Relaxed surfaces of ZnTiO3 (R-3)

Miller indices refer to the conventional cell with roughly a = 5.1 Å, c = 14.1 Å. A slab's termination, or an adsorbate's site, needn't be the most stable one. Unless it was free, the lattice is the bulk crystal's, which may come from another functional.

A (11-20) slab (18 O, 6 Ti and 6 Zn atoms), relaxed in r2SCAN with the first 10 atoms held:
30
Lattice="5.4735 0 0 0.7754 7.4212 0 0 0 21.7311" pbc="T T F"
O 3.221 5.611 9.886
O 4.922 2.924 10.01
O 0.889 0.648 10.166
Ti 4.445 1.081 10.866
Zn 1.489 2.675 10.866
Zn 4.76 4.746 10.866
Ti 1.804 6.34 10.866
O 5.36 6.773 11.565
O 1.327 4.497 11.721
O 3.028 1.81 11.846
O 5.216 1.692 7.35
O 4.018 4.39 7.641
O 2.744 6.698 7.561
Zn 1.349 1.063 8.217
Ti 4.141 2.655 8.34
Ti 2.359 5.045 8.293
Zn 4.637 6.476 8.354
O 2.174 2.977 8.718
O 0.708 5.564 9.161
O 3.639 0.794 9.269
O 2.61 6.627 12.462
O 5.54 1.857 12.57
O 4.075 4.445 13.013
Zn 1.612 0.945 13.377
Ti 3.89 2.376 13.438
Ti 2.108 4.766 13.391
Zn 4.9 6.358 13.514
O 2.231 3.031 14.09
O 3.505 0.723 14.17
O 1.033 5.729 14.381

A (11-20) slab with OH added as an adsorbate (1 H, 19 O, 6 Ti and 6 Zn atoms, net moment 1 μB), relaxed in r2SCAN with the first 17 atoms held:
32
Lattice="5.4735 0 0 0.7754 7.4212 0 0 0 21.7311" pbc="T T F"
O 5.216 1.692 6.1
O 2.744 6.698 6.311
O 4.018 4.39 6.391
Zn 1.349 1.063 6.967
Ti 2.359 5.045 7.043
Ti 4.141 2.655 7.09
Zn 4.637 6.476 7.104
O 2.174 2.977 7.468
O 0.708 5.564 7.911
O 3.639 0.794 8.019
O 3.221 5.611 8.636
O 4.922 2.924 8.76
O 0.889 0.648 8.916
Ti 4.445 1.081 9.616
Zn 1.489 2.675 9.616
Zn 4.76 4.746 9.616
Ti 1.804 6.34 9.616
O 5.368 6.717 10.264
O 1.301 4.466 10.393
O 3.031 1.865 10.576
O 5.549 1.851 11.255
O 2.562 6.601 11.253
O 4.085 4.455 11.645
Zn 1.705 1.078 11.972
Ti 2.078 4.732 12.073
Zn 4.932 6.307 12.186
Ti 4.153 2.646 12.342
O 3.468 0.625 12.767
O 2.314 3.022 12.822
O 0.946 5.548 13.105
O 5.075 2.821 13.863
H 0.548 3.009 13.956

A (11-20) slab (18 O, 6 Ti and 6 Zn atoms), relaxed in r2SCAN with the first 17 atoms held:
30
Lattice="5.4735 0 0 0.7754 7.4212 0 0 0 21.7311" pbc="T T F"
O 5.216 1.692 6.1
O 2.744 6.698 6.311
O 4.018 4.39 6.391
Zn 1.349 1.063 6.967
Ti 2.359 5.045 7.043
Ti 4.141 2.655 7.09
Zn 4.637 6.476 7.104
O 2.174 2.977 7.468
O 0.708 5.564 7.911
O 3.639 0.794 8.019
O 3.221 5.611 8.636
O 4.922 2.924 8.76
O 0.889 0.648 8.916
Ti 4.445 1.081 9.616
Zn 1.489 2.675 9.616
Zn 4.76 4.746 9.616
Ti 1.804 6.34 9.616
O 5.356 6.743 10.268
O 1.268 4.476 10.395
O 3.019 1.938 10.529
O 2.59 6.607 11.229
O 5.496 1.83 11.336
O 4.014 4.427 11.757
Zn 1.565 0.949 12.143
Ti 3.844 2.431 12.145
Ti 2.017 4.751 12.105
Zn 4.811 6.391 12.222
O 2.16 3.039 12.824
O 3.423 0.748 12.871
O 0.925 5.703 13.079

A (11-20) slab (18 O, 6 Ti and 6 Zn atoms), relaxed in HSE06+D4 with the first 17 atoms held:
30
Lattice="5.4735 0 0 0.7754 7.4212 0 0 0 21.7311" pbc="T T F"
O 5.216 1.692 6.1
O 2.744 6.698 6.311
O 4.018 4.39 6.391
Zn 1.349 1.063 6.967
Ti 2.359 5.045 7.043
Ti 4.141 2.655 7.09
Zn 4.637 6.476 7.104
O 2.174 2.977 7.468
O 0.708 5.564 7.911
O 3.639 0.794 8.019
O 3.221 5.611 8.636
O 4.922 2.924 8.76
O 0.889 0.648 8.916
Ti 4.445 1.081 9.616
Zn 1.489 2.675 9.616
Zn 4.76 4.746 9.616
Ti 1.804 6.34 9.616
O 5.372 6.756 10.26
O 1.284 4.489 10.387
O 3.03 1.939 10.517
O 2.588 6.604 11.213
O 5.483 1.829 11.32
O 4.008 4.421 11.747
Zn 1.563 0.954 12.13
Ti 3.837 2.435 12.121
Ti 2.03 4.756 12.083
Zn 4.834 6.404 12.215
O 2.166 3.041 12.783
O 3.434 0.768 12.852
O 0.949 5.69 13.059

A (11-20) slab with OH added as an adsorbate (1 H, 19 O, 6 Ti and 6 Zn atoms, net moment 1 μB), relaxed in HSE06+D4 with the first 17 atoms held:
32
Lattice="5.4735 0 0 0.7754 7.4212 0 0 0 21.7311" pbc="T T F"
O 5.216 1.692 6.1
O 2.744 6.698 6.311
O 4.018 4.39 6.391
Zn 1.349 1.063 6.967
Ti 2.359 5.045 7.043
Ti 4.141 2.655 7.09
Zn 4.637 6.476 7.104
O 2.174 2.977 7.468
O 0.708 5.564 7.911
O 3.639 0.794 8.019
O 3.221 5.611 8.636
O 4.922 2.924 8.76
O 0.889 0.648 8.916
Ti 4.445 1.081 9.616
Zn 1.489 2.675 9.616
Zn 4.76 4.746 9.616
Ti 1.804 6.34 9.616
O 5.387 6.728 10.262
O 1.313 4.476 10.393
O 3.046 1.851 10.581
O 5.532 1.861 11.229
O 2.563 6.589 11.237
O 4.089 4.456 11.635
Zn 1.686 1.071 11.938
Ti 2.093 4.733 12.056
Zn 4.968 6.267 12.169
Ti 4.149 2.66 12.304
O 3.5 0.61 12.749
O 2.333 3.026 12.784
O 0.984 5.527 13.103
O 5.064 2.807 13.818
H 0.523 3.022 13.942
